Relaxed structures from a DFT study of these cases:
- an O vacancy near the interface of amorphous HfO2 on amorphous InGaZn4O7
- an O vacancy with 2 La in place of 2 Hf beside it near the interface of amorphous HfO2 on amorphous InGaZn4O7

They can include metastable forms and reference structures, such as a clean host or a free molecule. Learned potentials proposed many of the starting structures, and made any amorphous part.

A periodic cell (Ga11Hf38In11La2O156Zn44, charge +2), relaxed in HSE06:
262
Lattice="11 0 0 0 11 0 0 0 26.5684" pbc="T T T"
O 4.372 8.672 0.183
O 2.967 6.531 0.618
O 10.973 7.184 0.616
In 1.489 2.558 0.848
O 9.734 9.55 0.844
O 6.801 8.964 0.856
Zn 0.201 10.823 1.029
Zn 7.368 7.094 1.118
O 6.196 5.541 1.279
Zn 5.94 1.829 1.37
Zn 2.843 8.395 1.444
O 5.181 0.019 1.501
O 1.343 4.518 1.478
O 1.86 9.992 1.548
In 7.988 10.527 1.516
Zn 4.425 5.991 1.906
O 10.885 1.617 1.975
Zn 3.335 0.086 2.181
O 7.832 1.457 2.201
Zn 10.188 7.953 2.233
Zn 5.586 9.157 2.447
O 2.63 1.884 2.468
O 5.327 3.267 2.47
Ga 9.313 2.362 2.737
O 8.871 4.114 2.688
Zn 6.886 4.351 2.691
O 8.441 7.252 2.795
O 4.298 7.811 2.808
Zn 1.492 5.166 3.253
O 7.08 9.963 3.532
O 3.479 5.449 3.619
Zn 0.996 1.849 3.709
In 3.748 3.219 3.733
O 0.11 6.448 3.713
O 10.315 9.12 3.932
O 3.992 10.538 4.008
In 9.022 5.684 4.127
Zn 5.783 0.197 4.37
Zn 8.225 8.673 4.443
O 9.971 1.839 4.461
O 1.746 3.522 4.454
Ga 3.74 7.122 4.473
O 7.047 4.864 4.612
O 2.231 8.291 4.609
Zn 10.182 10.904 4.699
Ga 0.44 7.886 4.808
O 5.041 2.071 5.007
O 1.296 0.28 5.074
Ga 2.744 9.998 5.176
Zn 6.381 3.352 5.534
O 8.25 7.165 5.684
O 5.036 7.366 5.728
O 9.984 4.896 5.867
Zn 0.985 4.617 5.951
O 8.895 10.366 6.05
Zn 9.55 2.994 6.08
Zn 6.512 6.121 6.09
O 5.994 10.812 6.357
O 2.22 5.974 6.508
Ga 1.208 1.292 6.642
O 0.054 7.885 6.593
Zn 4.68 1.291 6.744
O 7.762 2.37 6.722
Zn 5.335 8.956 6.802
Ga 7.676 0.459 6.88
O 0.432 2.903 6.934
O 3.301 9.514 6.898
O 5.37 4.496 6.95
In 9.437 6.507 7.321
Zn 10.127 9.495 7.336
O 2.873 1.128 7.403
Zn 3.715 5.296 7.477
O 0.178 0.15 7.678
Zn 1.854 7.513 7.703
O 7.631 5.492 8.075
O 6.329 8.304 8.419
O 5.256 1.992 8.506
In 6.59 3.634 8.489
Ga 2.645 10.397 8.464
O 7.72 0.168 8.671
Zn 0.621 3.807 8.724
O 10.702 5.525 8.705
O 9.409 8.34 8.762
O 3.566 6.857 8.915
O 2.578 4.075 9.043
O 1.487 8.999 8.963
Zn 3.35 2.301 9.183
Ga 0.19 0.818 9.39
Zn 4.638 8.37 9.535
Zn 5.772 0.475 9.576
O 4.161 10.254 9.644
O 10.494 2.47 9.677
In 6.734 6.456 9.686
O 1.996 0.746 9.768
In 7.752 9.306 9.808
O 5.426 4.829 10.168
Zn 8.415 1.259 10.268
O 7.42 2.978 10.443
Ga 10.267 5.853 10.418
In 10.906 8.911 10.383
In 3.377 5.474 10.459
O 10.049 10.889 10.457
O 8.454 6.062 10.902
O 6.097 8.049 10.944
O 6.994 0.006 11.022
O 4.099 2.026 11.092
O 0.561 7.025 11.094
In 3.146 0.097 11.5
Zn 5.651 3.224 11.484
O 9.017 8.755 11.46
Zn 10.772 2.453 11.607
Zn 8.484 4.185 11.583
O 10.492 4.423 11.647
O 1.584 9.772 11.983
O 3.845 6.913 12.07
O 2.307 4.72 12.19
Zn 2.232 8.005 12.186
Zn 2.809 2.872 12.291
O 1.276 1.704 12.515
Zn 9.134 10.461 12.504
Zn 8.456 7.305 12.615
Ga 5.239 8.063 12.647
O 9.369 1.514 12.75
Zn 0.612 5.78 12.743
O 4.622 9.917 12.661
Zn 6.334 10.938 12.83
O 4.967 3.959 13.271
O 8.084 4.143 13.463
O 6.624 7.016 13.503
Zn 3.54 5.425 13.572
O 3.685 1.06 13.68
O 6.576 1.715 13.68
O 9.947 6.426 13.679
O 7.599 9.834 13.741
Zn 6.43 5.058 13.809
O 1.671 7.218 13.828
Zn 0.956 10.481 13.754
Ga 8.273 2.355 13.968
O 10.202 9.604 13.964
O 3.082 2.187 14.38
Zn 10.942 7.914 14.497
O 4.534 8.119 14.577
Zn 4.005 10.15 14.643
La 0.636 2.564 14.656
Hf 5.094 2.217 14.982
O 2.172 9.603 15.143
O 0.615 0.612 15.378
O 2.94 5.613 15.394
Hf 8.641 9.615 15.438
O 9.273 2.816 15.51
La 9.196 5.452 15.617
Hf 6.228 7.479 15.638
Hf 2.601 7.603 15.726
O 8.342 7.607 15.673
O 6.735 5.407 15.776
O 4.865 0.424 15.904
O 8.085 0.334 16.248
O 4.549 3.728 16.177
O 0.633 7.204 16.256
O 6.641 2.373 16.52
O 6.621 9.27 16.475
O 10.361 9.427 16.585
O 1.402 3.463 16.687
O 4.696 7.133 16.934
Hf 1.179 10.434 16.97
Hf 2.998 4.588 17.148
Hf 6.202 0.017 17.336
Hf 8.682 1.964 17.353
Hf 6.219 4.235 17.448
O 2.547 8.858 17.485
O 9.79 6.01 17.825
O 2.024 0.954 17.876
Hf 10.536 7.828 17.91
O 10.334 0.873 18.033
O 10.003 3.391 18.206
O 2.643 6.257 18.27
Hf 0.821 2.405 18.432
O 7.271 5.678 18.436
O 4.607 4.419 18.547
Hf 4.001 7.954 18.582
O 4.94 9.924 18.633
O 7.585 3.198 18.683
O 7.691 0.562 18.754
O 8.788 8.755 18.765
O 0.321 9.6 18.881
O 5.213 1.665 19.222
O 2.205 3.825 19.152
Hf 8.881 4.846 19.254
O 0.516 7.215 19.634
Hf 9.514 10.623 19.551
O 5.642 7.57 19.842
Hf 4.123 3.267 20.138
Hf 1.764 5.664 20.124
Hf 7.645 7.958 20.247
Hf 4.441 0.019 20.292
O 2.481 10.412 20.378
O 0.742 2.033 20.46
Hf 7.152 2.015 20.483
O 2.974 7.652 20.455
O 10.825 4.718 20.605
Hf 1.168 8.895 20.625
O 9.091 1.371 20.66
O 8.852 6.491 20.666
O 5.852 3.567 21.016
O 8.412 3.868 21.103
O 6.242 0.361 21.216
O 3.426 1.637 21.16
O 3.467 5.007 21.155
O 8.485 9.608 21.153
O 10.907 10.469 21.159
Hf 10.21 2.806 21.56
Hf 4.752 7.519 21.73
Hf 1.673 0.737 21.792
O 4.656 9.568 21.815
Hf 10.138 5.944 22.24
O 1.332 6.077 22.219
O 10.793 8.04 22.185
O 6.744 8.153 22.171
O 7.337 2.273 22.704
Hf 6.838 4.238 22.73
O 5.74 5.971 22.663
O 1.733 9.664 22.811
Hf 6.426 10.165 22.83
O 10.927 1.328 22.888
Hf 9.798 9.912 22.899
O 1.766 3.416 23.015
O 10.28 4.055 23.179
Hf 3.058 4.819 23.161
O 8.309 5.755 23.217
O 3.476 7.253 23.283
O 8.215 10.978 23.509
O 4.623 3.581 23.591
Hf 1.41 7.705 23.568
O 2.418 1.034 23.701
O 8.709 8.473 23.945
Hf 7.093 7.15 24.132
O 5.638 0.525 24.183
Hf 0.587 2.546 24.486
O 5.821 8.843 24.487
O 10.914 6.755 24.605
O 10.895 9.619 24.646
Hf 7.658 1.631 24.659
Hf 4.103 1.992 24.78
O 7.359 3.839 24.784
O 2.402 5.804 24.847
Hf 1.897 10.51 24.931
O 9.51 2.144 24.986
Zn 9.261 4.216 24.951
O 2.226 8.527 25.245
O 5.583 6.194 25.266
Hf 3.926 7.273 25.437
O 2.492 2.92 25.626
Hf 9.822 8.148 25.704
O 3.645 0.122 25.766
O 0.054 4.104 25.778
O 8.223 6.937 25.903
O 0.834 0.915 25.974
O 5.465 2.566 26.143
Zn 6.032 4.481 26.149
Hf 5.507 10.219 26.089
O 7.275 0.342 26.228
Hf 1.103 5.717 26.446

A periodic cell (Ga11Hf38In11La2O156Zn44), relaxed in HSE06:
262
Lattice="11 0 0 0 11 0 0 0 26.5684" pbc="T T T"
O 4.385 8.639 0.172
O 2.984 6.493 0.627
O 10.987 7.134 0.56
O 9.742 9.503 0.834
In 1.488 2.517 0.852
O 6.797 8.935 0.873
Zn 0.203 10.784 1.022
Zn 7.36 7.065 1.09
O 6.194 5.508 1.285
Zn 5.933 1.779 1.388
Zn 2.856 8.363 1.441
O 1.371 4.483 1.477
In 7.998 10.48 1.533
O 5.174 10.974 1.504
O 1.858 9.949 1.561
Zn 4.433 5.967 1.925
O 10.88 1.578 1.982
Zn 3.335 0.051 2.179
O 7.828 1.407 2.234
Zn 10.196 7.91 2.191
O 2.624 1.843 2.476
O 5.338 3.219 2.501
Zn 5.566 9.13 2.451
Ga 9.31 2.322 2.742
O 8.88 4.077 2.651
Zn 6.892 4.311 2.679
O 8.45 7.212 2.753
O 4.281 7.779 2.82
Zn 1.489 5.146 3.246
O 7.074 9.927 3.541
O 3.475 5.411 3.614
Zn 0.984 1.811 3.717
In 3.739 3.184 3.738
O 0.114 6.459 3.656
O 10.276 9.118 3.921
O 3.995 10.511 4.01
In 9.029 5.65 4.089
Zn 5.789 0.172 4.385
O 1.735 3.498 4.434
Zn 8.216 8.619 4.396
O 9.952 1.813 4.47
Ga 3.702 7.074 4.498
O 7.068 4.81 4.596
O 2.21 8.28 4.58
Ga 0.417 7.888 4.78
Zn 10.13 10.88 4.751
O 5.023 2.026 5.013
O 1.276 0.252 5.076
Ga 2.73 9.977 5.164
Zn 6.367 3.309 5.511
O 8.263 7.131 5.622
O 5.054 7.342 5.681
O 10.006 4.877 5.806
Zn 1.002 4.613 5.937
Zn 9.54 2.987 6.087
Zn 6.511 6.076 6.068
O 8.904 10.361 6.151
O 2.27 5.982 6.426
O 6.006 10.802 6.364
Ga 1.185 1.272 6.645
O 0.059 7.867 6.567
O 7.756 2.342 6.748
Zn 5.334 8.941 6.744
Zn 4.671 1.254 6.763
O 0.432 2.898 6.893
O 5.33 4.438 6.892
O 3.289 9.48 6.874
Ga 7.669 0.43 6.976
In 9.442 6.503 7.269
O 2.85 1.101 7.398
Zn 10.184 9.469 7.413
Zn 3.684 5.224 7.505
O 0.149 0.175 7.698
Zn 1.901 7.524 7.662
O 7.616 5.439 7.906
O 6.332 8.28 8.307
In 6.566 3.579 8.43
O 5.234 1.951 8.512
Ga 2.635 10.391 8.457
O 10.635 5.438 8.622
Zn 0.64 3.783 8.694
O 7.639 0.169 8.79
O 9.391 8.283 8.765
O 3.523 6.859 8.905
O 1.44 9.014 8.89
O 2.59 4.077 8.951
Zn 3.318 2.28 9.191
Ga 0.189 0.801 9.433
Zn 4.636 8.374 9.449
In 6.719 6.401 9.496
O 4.174 10.249 9.566
Zn 5.742 0.465 9.658
O 10.604 2.482 9.699
O 2.002 0.698 9.803
In 7.76 9.271 9.799
O 5.364 4.829 9.994
Ga 10.201 5.801 10.333
O 7.359 3.013 10.404
O 10.014 10.836 10.418
Zn 8.267 1.263 10.517
In 3.289 5.469 10.464
In 10.992 8.893 10.472
O 8.388 6.036 10.792
O 6.167 7.956 10.761
O 0.505 6.946 10.942
O 4.035 2.061 11.058
O 6.866 10.934 11.203
Zn 5.577 3.304 11.363
In 3.186 0.006 11.54
O 8.972 8.793 11.498
Zn 10.767 2.505 11.635
Zn 8.417 4.193 11.599
O 10.406 4.431 11.631
O 1.427 9.768 11.97
O 2.174 4.638 12.096
O 3.89 6.614 12.172
Zn 2.713 2.747 12.308
O 4.185 9.266 12.256
Ga 5.29 7.826 12.377
Zn 2.535 8.208 12.436
Zn 9.187 10.547 12.356
O 9.127 1.584 12.474
Zn 8.4 7.261 12.51
O 1.153 1.584 12.612
Zn 0.592 5.89 12.639
Zn 6.166 10.97 13.048
O 5.14 3.981 13.155
O 4.22 0.604 13.416
O 6.596 7.065 13.413
O 8.148 4.214 13.503
Zn 3.484 5.11 13.587
O 9.903 6.56 13.556
Zn 0.866 10.741 13.713
O 1.529 7.311 13.766
O 6.63 1.772 13.887
Zn 6.46 5.105 13.893
Ga 8.316 2.419 13.989
O 9.984 9.938 14.009
O 3.03 2.999 14.249
O 7.037 9.632 14.17
Zn 10.709 8.121 14.403
Hf 4.84 2.3 14.707
La 0.776 2.783 14.723
Zn 3.935 10.265 14.821
O 4.38 8.332 14.946
O 2.022 9.672 15.071
O 9.538 2.571 15.374
O 3.034 5.703 15.415
O 0.803 0.787 15.464
Hf 6.29 7.858 15.521
La 9.16 5.537 15.555
Hf 2.422 7.648 15.598
Hf 8.519 9.908 15.57
O 6.784 5.879 15.658
O 8.477 7.875 15.696
O 4.824 0.714 16.063
O 4.907 3.746 16.148
O 0.452 7.303 16.155
O 7.777 0.705 16.292
O 7.786 3.851 16.527
O 10.277 9.628 16.623
O 1.567 3.473 16.794
O 6.698 9.401 16.797
Hf 1.177 10.478 16.942
Hf 3.201 4.563 17.092
O 5.184 6.929 17.196
Hf 8.71 2.219 17.373
O 2.583 8.799 17.378
Hf 6.065 0.135 17.525
Hf 6.351 4.915 17.467
O 9.688 6.045 17.822
Hf 10.433 7.877 17.841
O 2.072 0.89 17.98
O 10.347 0.954 18.075
O 2.756 6.199 18.232
O 10.118 3.454 18.328
Hf 0.905 2.385 18.472
O 4.728 4.356 18.528
Hf 4.054 7.885 18.507
O 4.828 9.906 18.677
O 7.724 0.652 18.794
O 7.564 3.306 18.835
O 8.781 8.772 18.809
O 0.314 9.59 18.842
O 7.344 5.999 18.885
O 5.227 1.568 19.178
O 2.293 3.813 19.212
Hf 8.988 4.869 19.37
O 0.553 7.178 19.493
Hf 9.508 10.663 19.533
O 5.597 7.622 19.881
Hf 4.184 3.239 20.094
Hf 1.818 5.659 20.1
Hf 7.647 7.814 20.192
O 2.969 7.624 20.431
O 2.482 10.367 20.428
Hf 4.433 10.97 20.355
O 0.787 2.026 20.496
Hf 7.214 2.025 20.496
Hf 1.159 8.852 20.533
O 9.131 1.348 20.733
O 10.861 4.72 20.659
O 8.98 6.508 20.813
O 5.858 3.498 21.084
O 3.541 5.013 21.146
O 10.938 10.445 21.139
O 6.256 0.352 21.226
O 3.452 1.614 21.161
O 8.457 3.853 21.192
O 8.473 9.593 21.183
Hf 10.255 2.796 21.588
Hf 4.762 7.493 21.724
Hf 1.693 0.708 21.806
O 4.673 9.539 21.874
O 10.895 8.034 22.137
O 1.399 6.05 22.222
O 6.761 8.095 22.154
Hf 10.194 5.93 22.361
O 7.386 2.226 22.747
O 5.767 5.938 22.672
Hf 6.832 4.169 22.794
Hf 9.816 9.861 22.835
Hf 6.506 10.118 22.783
O 10.96 1.304 22.902
O 1.779 9.679 22.881
O 1.828 3.395 23.023
Hf 3.112 4.798 23.14
O 10.357 4.003 23.234
O 8.335 5.644 23.319
O 3.513 7.242 23.312
Hf 1.471 7.709 23.534
O 4.677 3.557 23.629
O 8.264 10.907 23.566
O 2.422 1.03 23.729
O 8.776 8.364 23.861
Hf 7.107 7.109 24.102
O 5.685 0.493 24.193
Hf 0.629 2.521 24.485
O 10.932 6.71 24.513
O 5.899 8.823 24.492
O 10.894 9.593 24.638
Hf 7.709 1.563 24.674
Hf 4.12 1.949 24.785
O 7.358 3.745 24.857
O 2.446 5.744 24.852
Hf 1.903 10.47 24.932
O 9.553 2.099 25.011
Zn 9.265 4.155 24.963
O 5.602 6.156 25.27
O 2.215 8.475 25.27
Hf 3.94 7.225 25.448
O 2.502 2.885 25.642
Hf 9.853 8.109 25.654
O 3.667 0.071 25.753
O 0.067 4.068 25.803
O 8.227 6.952 25.894
O 0.852 0.875 25.994
Hf 5.532 10.185 26.067
O 5.397 2.54 26.206
Zn 6.011 4.431 26.162
O 7.282 0.324 26.27
Hf 1.138 5.664 26.433

A periodic cell (Ga11Hf40In11O157Zn44), relaxed in r2SCAN:
263
Lattice="11 0 0 0 11 0 0 0 26.5684" pbc="T T T"
O 4.395 8.574 0.161
O 10.96 7.085 0.537
O 2.97 6.438 0.641
In 1.454 2.479 0.843
O 9.729 9.466 0.822
O 6.781 8.924 0.91
Zn 0.18 10.743 1.034
Zn 7.359 7.064 1.106
O 6.186 5.514 1.306
Zn 5.908 1.753 1.422
O 1.298 4.447 1.476
Zn 2.867 8.327 1.464
O 1.871 9.927 1.496
O 5.167 10.94 1.519
In 7.999 10.469 1.569
O 10.852 1.535 2.005
Zn 4.436 5.984 1.971
Zn 3.327 0.026 2.172
Zn 10.173 7.894 2.169
O 7.809 1.409 2.268
O 2.614 1.827 2.475
O 5.369 3.215 2.533
Zn 5.552 9.093 2.509
O 8.886 4.094 2.687
Zn 6.906 4.325 2.704
Ga 9.296 2.331 2.77
O 8.432 7.234 2.77
O 4.241 7.768 2.882
Zn 1.462 5.149 3.226
O 3.448 5.392 3.606
O 0.11 6.489 3.643
O 7.046 9.937 3.57
Zn 0.979 1.815 3.718
In 3.728 3.19 3.731
O 10.259 9.157 3.894
O 3.974 10.569 4.029
In 9.026 5.697 4.126
Zn 5.778 0.214 4.376
O 1.71 3.503 4.442
O 9.959 1.857 4.508
Zn 8.219 8.706 4.493
O 7.065 4.87 4.617
Ga 3.604 7.014 4.619
O 2.186 8.338 4.561
Zn 10.151 10.918 4.73
Ga 0.4 7.937 4.761
O 5.027 2.057 5.024
O 1.255 0.284 5.109
Ga 2.721 10.011 5.185
Zn 6.362 3.357 5.506
O 8.268 7.183 5.671
O 5.041 7.372 5.711
Zn 1.044 4.678 5.922
O 10.041 4.955 5.864
Zn 9.557 3.059 6.107
Zn 6.518 6.134 6.105
O 8.88 10.351 6.084
O 2.38 6.086 6.252
O 5.986 10.837 6.372
O 0.091 7.928 6.569
Ga 1.159 1.349 6.659
O 7.765 2.403 6.717
Zn 5.342 8.977 6.738
Zn 4.648 1.303 6.758
Ga 7.684 0.482 6.915
O 0.452 3.002 6.937
O 5.345 4.503 6.895
O 3.255 9.47 6.907
In 9.46 6.575 7.341
O 2.83 1.116 7.408
Zn 10.209 9.556 7.396
Zn 3.694 5.295 7.491
Zn 1.958 7.667 7.574
O 0.04 0.324 7.709
O 7.624 5.513 7.972
O 6.324 8.337 8.336
O 5.19 2.034 8.493
In 6.571 3.648 8.45
Ga 2.614 10.455 8.489
O 7.676 0.264 8.721
Zn 0.622 3.899 8.744
O 9.381 8.389 8.746
O 10.676 5.59 8.763
O 3.46 6.912 8.844
O 2.589 4.165 8.884
O 1.376 9.11 8.857
Zn 3.273 2.366 9.215
Zn 4.616 8.367 9.431
Ga 0.163 0.925 9.462
Zn 5.73 0.538 9.552
In 6.737 6.468 9.598
O 4.152 10.254 9.608
O 1.982 0.777 9.834
O 10.647 2.615 9.822
In 7.71 9.369 9.782
O 5.336 4.912 10.041
O 7.341 3.096 10.445
In 10.898 9.005 10.409
Zn 8.271 1.317 10.521
In 3.275 5.533 10.463
Ga 10.252 5.929 10.501
O 10.006 10.943 10.452
O 6.063 8.026 10.836
O 8.388 6.113 10.902
O 6.823 0.014 11.046
O 3.985 2.145 11.058
O 0.494 7.136 11.131
Zn 5.53 3.347 11.376
In 3.275 0.012 11.531
O 8.939 8.845 11.462
Zn 8.377 4.263 11.688
O 10.374 4.538 11.738
Zn 10.654 2.589 11.782
O 1.55 9.815 11.971
O 2.232 4.652 12.065
O 3.709 6.964 12.082
Zn 2.033 7.964 12.225
O 9.018 1.583 12.436
Zn 2.634 2.72 12.424
Ga 5.187 8.009 12.501
Zn 9.104 10.519 12.51
Zn 8.275 7.424 12.567
O 4.681 9.772 12.649
Zn 6.249 0.014 12.897
O 0.932 1.849 13
Zn 0.418 5.531 13.114
O 5.036 4.067 13.163
O 3.67 0.972 13.435
O 6.501 7.129 13.494
O 8.142 4.175 13.626
Zn 3.341 5.133 13.634
Zn 0.949 10.827 13.738
O 6.501 1.795 13.774
O 9.573 6.631 13.786
O 7.552 9.907 13.778
Zn 6.423 5.108 13.913
O 1.407 7.139 13.855
Ga 8.292 2.33 14.024
O 10.194 9.937 14.038
O 2.804 3.232 14.442
Zn 10.698 8.11 14.38
Hf 4.706 2.316 14.625
Zn 4.001 10.32 14.616
O 10.906 4.482 14.757
O 4.491 8.306 14.907
Hf 0.833 2.667 14.967
O 2.158 9.706 14.962
O 9.674 2.058 15.27
Hf 9.191 5.371 15.4
O 3.182 5.784 15.469
Hf 2.549 7.724 15.515
Hf 8.503 10.054 15.53
O 0.98 0.821 15.624
O 7.053 5.819 15.646
Hf 6.318 7.733 15.639
O 8.564 7.994 15.937
O 4.768 0.733 15.963
O 5.047 3.741 16.079
O 7.615 0.814 16.239
O 0.614 7.934 16.237
O 8.154 3.834 16.34
O 6.628 9.509 16.53
O 10.101 9.944 16.711
O 1.691 3.268 16.779
Hf 1.211 10.283 16.893
Hf 3.29 4.489 17.027
O 5.332 6.854 17.188
Hf 8.836 2.114 17.285
O 9.772 5.936 17.275
O 2.808 8.764 17.331
Hf 6.547 4.744 17.422
Hf 5.994 0.187 17.474
Hf 10.095 7.926 17.538
O 2.067 0.634 18.068
O 10.341 0.974 18.207
O 10.259 3.434 18.249
O 2.843 6.099 18.211
Hf 0.997 2.228 18.476
O 4.836 4.292 18.473
Hf 4.111 7.771 18.497
O 7.542 3.222 18.582
O 7.731 0.582 18.739
O 0.242 9.422 18.719
O 4.952 9.817 18.681
O 7.548 5.94 18.768
O 8.647 8.72 18.807
O 5.214 1.515 19.095
O 2.349 3.726 19.177
Hf 9.222 4.852 19.259
O 0.461 6.988 19.384
Hf 9.474 10.58 19.483
O 5.629 7.438 19.878
Hf 1.815 5.585 20.04
Hf 4.218 3.196 20.059
Hf 7.655 7.707 20.234
Hf 4.439 10.9 20.321
Hf 7.275 1.997 20.401
O 2.946 7.534 20.383
Hf 1.104 8.708 20.374
O 2.498 10.222 20.434
O 0.81 1.936 20.503
O 10.933 4.648 20.648
O 9.112 1.17 20.769
O 8.596 3.686 20.815
O 9.018 6.412 20.828
O 3.454 1.55 21.112
O 5.903 3.426 21.081
O 3.562 4.947 21.134
O 10.964 10.333 21.052
O 6.246 0.392 21.238
O 8.456 9.507 21.189
Hf 10.244 2.683 21.538
Hf 4.746 7.412 21.708
Hf 1.711 0.587 21.799
O 4.708 9.474 21.818
O 10.943 7.976 22.076
O 1.419 5.971 22.229
O 6.749 8.027 22.155
Hf 10.211 5.854 22.389
O 5.754 5.887 22.64
O 7.585 2.304 22.706
Hf 6.527 10.076 22.74
Hf 9.858 9.823 22.782
O 10.943 1.153 22.891
Hf 6.606 4.053 22.945
O 1.786 9.658 22.946
O 1.8 3.302 22.977
Hf 3.035 4.727 23.111
O 10.339 3.906 23.174
O 3.524 7.224 23.318
O 8.295 5.48 23.36
Hf 1.491 7.677 23.5
O 8.28 10.834 23.541
O 4.67 3.491 23.627
O 2.407 0.978 23.747
O 8.828 8.249 23.781
Hf 7.122 7.056 24.079
O 5.716 0.498 24.169
Hf 0.608 2.436 24.462
O 10.935 6.652 24.472
O 5.963 8.809 24.49
Hf 7.759 1.48 24.648
O 10.866 9.567 24.634
Hf 4.092 1.876 24.827
O 2.451 5.666 24.845
Zn 9.21 4.101 24.888
O 9.579 2.037 25.014
O 7.279 3.6 24.953
Hf 1.889 10.403 24.966
O 5.603 6.074 25.24
O 2.184 8.393 25.286
Hf 3.929 7.143 25.461
O 2.453 2.85 25.613
Hf 9.854 8.067 25.625
O 0.031 4.037 25.742
O 3.684 0.008 25.752
O 8.193 6.965 25.893
O 0.836 0.828 26.01
Hf 5.553 10.129 26.072
Zn 5.968 4.378 26.248
O 7.284 0.311 26.283
O 5.238 2.537 26.303
Hf 1.111 5.612 26.411
